Relaxed structures: F-43m BeSe(110) on P42/mnm GeO2(110)

3 cells of BeSe(110) on 3 of GeO2(110), with [1-1-2] along [1-10]; the film is strained by −1.5% and −3.4% in the plane and +1.3% along its normal. The learned potential PET-MAD placed the film on the substrate, for up to three pairs of terminations. DFT then relaxed up to 6 Å on each side of the interface, with the rest of the substrate held and the rest of the film rigid, and the same atoms of each slab alone.

The interface (30 Be, 36 Ge, 72 O and 30 Se atoms), relaxed in r2SCAN+rVV10:
168
Lattice="0 6.2219 0 -8.6258 0 0 0 0 50.4" pbc="T T F"
O -5.753 0.003 6.769
O -2.878 0.003 6.769
O -0.003 0.003 6.769
Ge -7.191 6.22 7.843
Ge -4.315 6.22 7.843
Ge -1.44 6.22 7.843
O -7.189 1.957 7.867
O -4.314 1.957 7.867
O -1.438 1.957 7.867
O -7.19 4.259 7.858
O -4.315 4.259 7.858
O -1.44 4.259 7.858
Ge -5.752 3.109 8.153
Ge -2.877 3.109 8.153
Ge -0.002 3.109 8.153
O -5.75 6.217 9.209
O -2.875 6.217 9.209
O 0 6.217 9.209
O -5.751 3.111 9.95
O -2.876 3.111 9.95
O -0.001 3.111 9.95
O -7.189 1.223 11.134
O -4.313 1.223 11.134
O -1.438 1.223 11.134
O -7.188 4.997 11.139
O -4.313 4.997 11.139
O -1.438 4.997 11.139
Ge -5.751 6.221 11.081
Ge -2.876 6.221 11.081
Ge 0 6.221 11.081
Ge -7.188 3.11 11.19
Ge -4.313 3.11 11.19
Ge -1.438 3.11 11.19
O -5.751 3.111 12.346
O -2.875 3.111 12.346
O 0 3.111 12.346
O -5.751 0 13.037
O -2.875 0 13.037
O 0 0 13.037
Ge -7.188 0 14.247
Ge -4.313 0 14.247
Ge -1.438 0 14.247
O -7.188 1.901 14.247
O -4.313 1.901 14.247
O -1.438 1.901 14.247
Ge -5.751 3.111 14.247
Ge -2.875 3.111 14.247
Ge 0 3.111 14.247
O -7.188 4.321 14.247
O -4.313 4.321 14.247
O -1.438 4.321 14.247
O -5.751 0 15.457
O -2.875 0 15.457
O 0 0 15.457
O -5.751 3.111 16.148
O -2.875 3.111 16.148
O 0 3.111 16.148
Ge -5.751 0 17.358
Ge -2.875 0 17.358
Ge 0 0 17.358
O -7.188 1.21 17.358
O -4.313 1.21 17.358
O -1.438 1.21 17.358
Ge -7.188 3.111 17.358
Ge -4.313 3.111 17.358
Ge -1.438 3.111 17.358
O -7.188 5.012 17.358
O -4.313 5.012 17.358
O -1.438 5.012 17.358
O -5.751 3.111 18.568
O -2.875 3.111 18.568
O 0 3.111 18.568
O -5.751 0 19.259
O -2.875 0 19.259
O 0 0 19.259
Ge -7.179 0.001 20.398
O -7.176 4.329 20.444
Ge -1.47 0.001 20.474
O -7.175 1.896 20.463
O -4.313 1.899 20.497
O -1.45 1.899 20.477
Ge -5.748 3.114 20.492
Ge -2.876 3.114 20.511
Ge 0.001 3.116 20.47
O -4.31 4.321 20.479
O -1.45 4.327 20.463
Ge -4.286 6.219 20.482
O -8.598 0.004 21.617
O -5.753 6.215 21.663
O -2.887 6.2 21.722
O -8.621 3.148 22.308
O -5.762 3.136 22.402
O -2.899 3.141 22.457
Ge -8.618 0.033 23.407
Ge -5.739 0.037 23.473
O -1.412 1.198 23.517
Ge -7.251 3.15 23.605
O -1.383 5.031 23.62
O -7.168 1.205 23.679
O -4.339 1.224 23.689
Ge -4.339 3.142 23.698
Ge -1.446 3.111 23.671
O -7.209 5.097 23.688
Ge -2.835 0.005 23.783
O -4.328 5.073 23.756
O -0.025 3.013 24.719
O -5.831 3.313 24.791
O -2.916 3.038 24.934
Se -2.224 0.163 26.262
Be -6.105 3.313 26.336
Be -3.077 2.224 26.379
Se -5.167 1.509 26.824
Se -7.946 4.143 27.04
Be -0.213 6.023 27.073
Se -2.282 2.976 28.516
Se -5.159 4.924 28.637
Be -5.792 0.78 28.744
Se -8.043 0.966 28.702
Be -0.1 3.057 28.73
Be -3.102 4.898 28.956
Se -5.155 1.915 30.54
Be -2.984 1.977 30.463
Be -5.834 4.009 30.508
Se -2.255 6.112 30.523
Be -0.077 6.106 30.538
Se -8.03 4.028 30.578
Se -8.027 0.896 32.37
Be -5.846 0.907 32.37
Se -2.276 2.97 32.37
Be -0.095 2.981 32.37
Se -5.152 5.043 32.37
Be -2.97 5.055 32.37
Se -5.152 1.933 34.217
Be -2.97 1.944 34.217
Se -8.027 4.006 34.217
Be -5.846 4.018 34.217
Se -2.276 6.08 34.217
Be -0.095 6.092 34.217
Se -8.027 0.896 36.063
Be -5.846 0.907 36.063
Se -2.276 2.97 36.063
Be -0.095 2.981 36.063
Se -5.152 5.043 36.063
Be -2.97 5.055 36.063
Se -5.152 1.933 37.91
Be -2.97 1.944 37.91
Se -8.027 4.006 37.91
Be -5.846 4.018 37.91
Se -2.276 6.08 37.91
Be -0.095 6.092 37.91
Be -5.849 0.901 39.727
Be -0.099 2.975 39.727
Be -2.974 5.049 39.727
Se -8.032 0.887 39.759
Se -2.281 2.961 39.759
Se -5.156 5.035 39.759
Se -5.152 1.932 41.571
Se -8.027 4.006 41.571
Se -2.277 6.08 41.571
Be -2.965 1.954 41.653
Be -5.841 4.028 41.653
Be -0.09 6.102 41.653
Be -6.059 0.603 43.004
Be -0.309 2.676 43.004
Be -3.184 4.75 43.004
Se -8.088 0.813 43.575
Se -2.337 2.887 43.575
Se -5.213 4.961 43.575

The strained slab of F-43m BeSe(110) alone (30 Be and 30 Se atoms), relaxed in r2SCAN+rVV10:
60
Lattice="0 6.2219 0 -8.6258 0 0 0 0 30.24" pbc="T T F"
Se -2.19 0.073 6.675
Se -5.065 2.147 6.675
Se -7.94 4.221 6.675
Be -3.03 1.945 7.238
Be -5.905 4.019 7.238
Be -0.155 6.093 7.238
Be -5.697 1.208 8.595
Be -8.573 3.282 8.595
Be -2.822 5.356 8.595
Se -7.883 1.188 8.684
Se -2.132 3.261 8.684
Se -5.007 5.335 8.684
Se -2.139 0.138 10.495
Be -8.58 0.155 10.529
Se -5.014 2.212 10.495
Be -2.83 2.229 10.529
Se -7.889 4.286 10.495
Be -5.705 4.303 10.529
Se -7.882 1.186 12.35
Be -5.701 1.197 12.35
Be -8.576 3.271 12.35
Se -2.132 3.26 12.35
Se -5.007 5.333 12.35
Be -2.826 5.345 12.35
Se -2.132 0.149 14.197
Be -8.576 0.16 14.197
Se -5.007 2.223 14.197
Be -2.826 2.234 14.197
Se -7.882 4.296 14.197
Be -5.701 4.308 14.197
Se -7.882 1.186 16.043
Be -5.701 1.197 16.044
Be -8.576 3.271 16.044
Se -2.132 3.26 16.043
Se -5.007 5.333 16.043
Be -2.826 5.345 16.044
Se -2.132 0.149 17.89
Be -8.576 0.16 17.89
Se -5.007 2.223 17.89
Be -2.826 2.234 17.89
Se -7.882 4.296 17.89
Be -5.701 4.308 17.89
Se -7.887 1.177 19.739
Be -5.705 1.191 19.708
Be -8.58 3.265 19.708
Se -2.136 3.251 19.739
Se -5.012 5.325 19.739
Be -2.829 5.339 19.708
Se -2.132 0.148 21.551
Be -8.571 0.17 21.633
Se -5.007 2.222 21.551
Be -2.821 2.244 21.633
Se -7.883 4.296 21.551
Be -5.696 4.318 21.633
Be -5.915 0.893 22.984
Be -0.164 2.966 22.984
Be -3.039 5.04 22.984
Se -7.943 1.103 23.555
Se -2.193 3.178 23.555
Se -5.068 5.251 23.555
